Relaxed surfaces of Ba2PdGe3 (P6/mmm)

Miller indices refer to the conventional cell with roughly a = 8.7 Å, c = 4.7 Å. A slab's termination, or an adsorbate's site, needn't be the most stable one. Unless it was free, the lattice is the bulk crystal's, which may come from another functional.

A (0001) slab with Ba4 beyond the crystal's formula (Ba12Ge12Pd4), relaxed in r2SCAN:
28
Lattice="8.7553 0 0 -4.3777 7.5823 0 0 0 25.6293" pbc="T T F"
Ba 0 0 8.085
Ba 4.378 0 8.17
Ba -2.189 3.791 8.17
Ba 2.189 3.791 8.17
Ge 2.172 1.254 10.338
Ge 6.584 1.254 10.338
Ge 0 2.508 10.338
Pd 4.378 2.527 10.344
Pd 0 5.055 10.344
Ge 4.378 5.075 10.338
Ge -2.206 6.329 10.338
Ge 2.206 6.329 10.338
Ba 0 0 12.815
Ba 4.378 0 12.815
Ba -2.189 3.791 12.815
Ba 2.189 3.791 12.815
Ge 2.172 1.254 15.291
Ge 6.584 1.254 15.291
Ge 0 2.508 15.291
Pd 4.378 2.527 15.286
Pd 0 5.055 15.286
Ge 4.378 5.075 15.291
Ge -2.206 6.329 15.291
Ge 2.206 6.329 15.291
Ba 0 0 17.544
Ba 4.378 0 17.459
Ba -2.189 3.791 17.459
Ba 2.189 3.791 17.459

A (0001) slab with Ba6 beyond the crystal's formula (Ba22Ge24Pd8), relaxed in r2SCAN:
54
Lattice="8.7553 0 0 0 15.1647 0 0 0 25.6293" pbc="T T F"
Ba 0 7.582 8.142
Ba 4.378 7.582 8.065
Ba 4.378 0 8.239
Ba 2.167 3.753 8.192
Ba 6.588 3.753 8.192
Ba 2.167 11.412 8.192
Ba 6.588 11.412 8.192
Pd 4.378 2.5 10.283
Pd 0 5.032 10.317
Ge 4.378 5.068 10.33
Ge 2.203 6.324 10.328
Ge 6.553 6.324 10.328
Ge 2.203 8.84 10.328
Ge 6.553 8.84 10.328
Pd 0 10.133 10.317
Ge 4.378 10.097 10.33
Pd 4.378 12.664 10.283
Ge 2.151 1.243 10.384
Ge 6.604 1.243 10.384
Ge 0 2.484 10.389
Ge 0 12.68 10.389
Ge 2.151 13.922 10.384
Ge 6.604 13.922 10.384
Ba 0 0 12.815
Ba 4.378 0 12.815
Ba 2.204 3.79 12.815
Ba 6.551 3.79 12.815
Ba 0 7.582 12.815
Ba 4.378 7.582 12.815
Ba 2.204 11.374 12.815
Ba 6.551 11.374 12.815
Ge 2.151 1.243 15.246
Ge 6.604 1.243 15.246
Ge 0 2.484 15.24
Ge 0 12.68 15.24
Ge 2.151 13.922 15.246
Ge 6.604 13.922 15.246
Pd 4.378 2.5 15.346
Pd 0 5.032 15.313
Ge 4.378 5.068 15.3
Ge 2.203 6.324 15.301
Ge 6.553 6.324 15.301
Ge 2.203 8.84 15.301
Ge 6.553 8.84 15.301
Pd 0 10.133 15.313
Ge 4.378 10.097 15.3
Pd 4.378 12.664 15.346
Ba 4.378 0 17.39
Ba 2.167 3.753 17.437
Ba 6.588 3.753 17.437
Ba 2.167 11.412 17.437
Ba 6.588 11.412 17.437
Ba 0 7.582 17.487
Ba 4.378 7.582 17.564

A (0001) slab with Ba12Ge6 beyond the crystal's formula (Ba24Ge24Pd6), relaxed in r2SCAN:
54
Lattice="8.7553 0 0 0 15.1647 0 0 0 25.6293" pbc="T T F"
Ba 4.378 7.595 8.096
Ba 0 15.158 8.113
Ba 0 7.564 8.171
Ba 2.193 11.382 8.176
Ba 6.562 11.382 8.176
Ba 4.378 0.046 8.264
Ba 2.233 3.76 8.263
Ba 6.523 3.76 8.263
Ge 0 2.48 10.332
Pd 0 5.052 10.347
Ge 2.206 6.359 10.335
Ge 6.549 6.359 10.335
Ge 2.199 8.853 10.341
Ge 6.556 8.853 10.341
Ge 2.159 1.229 10.375
Ge 6.597 1.229 10.375
Ge 4.378 5.125 10.356
Pd 0 10.102 10.355
Ge 4.378 10.098 10.357
Ge 0 12.629 10.354
Pd 4.378 12.64 10.377
Ge 2.153 13.89 10.358
Ge 6.602 13.89 10.358
Ba 0 0 12.815
Ba 4.378 0 12.815
Ba 2.192 3.797 12.8
Ba 6.563 3.797 12.8
Ba 0 7.582 12.815
Ba 4.378 7.582 12.815
Ba 2.192 11.367 12.83
Ba 6.563 11.367 12.83
Ge 2.153 1.274 15.271
Ge 6.602 1.274 15.271
Ge 0 2.536 15.275
Pd 4.378 2.525 15.252
Pd 0 5.063 15.274
Ge 4.378 5.067 15.273
Ge 2.199 6.312 15.288
Ge 6.556 6.312 15.288
Ge 2.206 8.805 15.295
Ge 6.549 8.805 15.295
Ge 4.378 10.039 15.274
Pd 0 10.113 15.283
Ge 0 12.685 15.297
Ge 2.159 13.936 15.255
Ge 6.597 13.936 15.255
Ba 2.233 11.404 17.366
Ba 6.523 11.404 17.366
Ba 4.378 15.119 17.365
Ba 0 0.007 17.517
Ba 2.193 3.783 17.453
Ba 6.562 3.783 17.453
Ba 0 7.601 17.458
Ba 4.378 7.57 17.534

A (0001) slab with Ba4 beyond the crystal's formula (Ba20Ge24Pd8), relaxed in r2SCAN:
52
Lattice="8.7553 0 0 0 15.1647 0 0 0 25.6293" pbc="T T F"
Ba 4.37 7.56 8.096
Ba 0.023 7.513 8.201
Ba 2.167 11.414 8.203
Ba 6.577 11.415 8.16
Ba 4.271 0.192 8.304
Ba 6.742 3.763 8.309
Pd 4.366 12.706 10.228
Ge 4.342 5.023 10.267
Ge 2.204 6.261 10.32
Ge 2.209 8.814 10.347
Ge 6.565 8.853 10.294
Pd 0.014 10.138 10.273
Ge 4.378 10.118 10.296
Ge 6.592 13.938 10.34
Ge 6.653 1.255 10.4
Pd 4.434 2.505 10.368
Pd 8.729 5.062 10.403
Ge 6.521 6.328 10.365
Ge 8.746 12.697 10.363
Ge 2.14 13.962 10.401
Ge 2.172 1.318 10.484
Ge 0.063 2.536 10.474
Ba 0 0 12.815
Ba 4.378 0 12.815
Ba 2.216 3.815 12.836
Ba 6.548 3.804 12.85
Ba 0 7.582 12.815
Ba 4.378 7.582 12.815
Ba 2.208 11.361 12.78
Ba 6.54 11.35 12.793
Ge 6.583 13.847 15.145
Ge 6.615 1.203 15.228
Pd 0.027 10.103 15.226
Ge 8.692 12.628 15.155
Ge 2.102 13.91 15.23
Ge 2.163 1.226 15.29
Ge 0.009 2.468 15.266
Ge 4.377 5.046 15.334
Ge 2.19 6.312 15.335
Ge 6.547 6.35 15.282
Ge 2.235 8.836 15.264
Ge 6.551 8.903 15.31
Pd 4.321 12.659 15.262
Pd 4.389 2.459 15.401
Pd 8.741 5.027 15.356
Ge 4.413 10.142 15.362
Ba 2.013 11.402 17.32
Ba 4.484 14.972 17.325
Ba 6.589 3.751 17.427
Ba 8.732 7.651 17.428
Ba 2.179 3.75 17.469
Ba 4.385 7.605 17.534

A (0001) slab with Ba10Ge6 beyond the crystal's formula (Ba22Ge24Pd6), relaxed in r2SCAN:
52
Lattice="8.7553 0 0 0 15.1647 0 0 0 25.6293" pbc="T T F"
Ba 0.018 0.032 8.144
Ba 4.362 7.547 8.141
Ba 6.559 11.39 8.14
Ba 0.023 7.43 8.233
Ba 2.192 11.383 8.19
Ba 4.341 0.223 8.376
Ba 6.472 3.76 8.397
Ge 0.067 2.528 10.321
Ge 6.574 8.86 10.294
Pd 0.017 10.082 10.306
Ge 4.381 10.108 10.309
Ge 8.745 12.614 10.314
Pd 4.359 12.664 10.339
Ge 6.584 13.894 10.291
Ge 6.648 1.244 10.415
Ge 2.157 1.269 10.438
Ge 4.348 5.084 10.399
Pd 8.718 5.057 10.408
Ge 2.206 6.278 10.37
Ge 6.52 6.361 10.385
Ge 2.204 8.81 10.357
Ge 2.137 13.911 10.383
Ba 0 0 12.815
Ba 4.378 0 12.815
Ba 2.208 3.789 12.802
Ba 6.579 3.81 12.84
Ba 0 7.582 12.815
Ba 4.378 7.582 12.815
Ba 2.176 11.355 12.79
Ba 6.548 11.375 12.827
Ge 6.618 1.253 15.246
Ge 2.236 8.804 15.244
Pd 0.037 10.107 15.221
Ge 4.408 10.081 15.231
Ge 2.108 13.921 15.215
Ge 6.599 13.896 15.191
Ge 2.172 1.271 15.339
Pd 4.397 2.5 15.291
Ge 0.011 2.55 15.315
Ge 4.374 5.057 15.32
Pd 8.738 5.082 15.323
Ge 2.182 6.305 15.336
Ge 6.551 6.354 15.272
Ge 6.55 8.886 15.259
Ge 8.688 12.637 15.309
Ba 2.283 11.405 17.232
Ba 4.415 14.942 17.254
Ba 6.563 3.782 17.439
Ba 8.733 7.735 17.396
Ba 2.196 3.775 17.489
Ba 4.393 7.617 17.489
Ba 8.737 15.133 17.485

A (0001) slab with Ba2 beyond the crystal's formula (Ba18Ge24Pd8), relaxed in r2SCAN:
50
Lattice="8.7553 0 0 0 15.1647 0 0 0 25.6293" pbc="T T F"
Ba 4.345 7.569 8.106
Ba 0.002 7.458 8.181
Ba 6.527 11.501 8.216
Ba 2.227 11.559 8.247
Ba 6.397 3.489 8.317
Pd -0.001 10.181 10.216
Ge 2.216 1.299 10.31
Ge 4.306 5.036 10.324
Pd 8.697 5.014 10.34
Ge 2.16 6.267 10.338
Ge 6.516 6.288 10.29
Ge 2.171 8.83 10.331
Ge 6.577 8.843 10.308
Ge 4.371 10.102 10.292
Ge 8.744 12.751 10.346
Ge 0.061 2.496 10.362
Pd 4.369 12.66 10.363
Ge 2.191 13.998 10.434
Ge 6.549 13.956 10.364
Ge 6.607 1.229 10.55
Pd 4.41 2.515 10.487
Ba 0 0 12.815
Ba 4.378 0 12.815
Ba 2.211 3.811 12.809
Ba 6.588 3.821 12.844
Ba 0 7.582 12.815
Ba 4.378 7.582 12.815
Ba 2.167 11.344 12.785
Ba 6.545 11.353 12.82
Pd 4.345 12.649 15.143
Ge 2.149 13.936 15.08
Ge 6.564 1.166 15.195
Ge 2.206 1.209 15.265
Ge 0.011 2.414 15.284
Pd 4.387 2.505 15.266
Ge 4.384 5.063 15.338
Ge 2.179 6.322 15.322
Ge 6.585 6.334 15.298
Ge 2.239 8.876 15.339
Ge 6.596 8.898 15.292
Ge 4.45 10.128 15.305
Pd 0.058 10.15 15.29
Ge 8.694 12.669 15.267
Ge 6.54 13.866 15.32
Pd 0.001 4.983 15.413
Ba 2.359 11.676 17.313
Ba 6.528 3.605 17.383
Ba 2.228 3.663 17.414
Ba 8.753 7.707 17.449
Ba 4.411 7.596 17.523
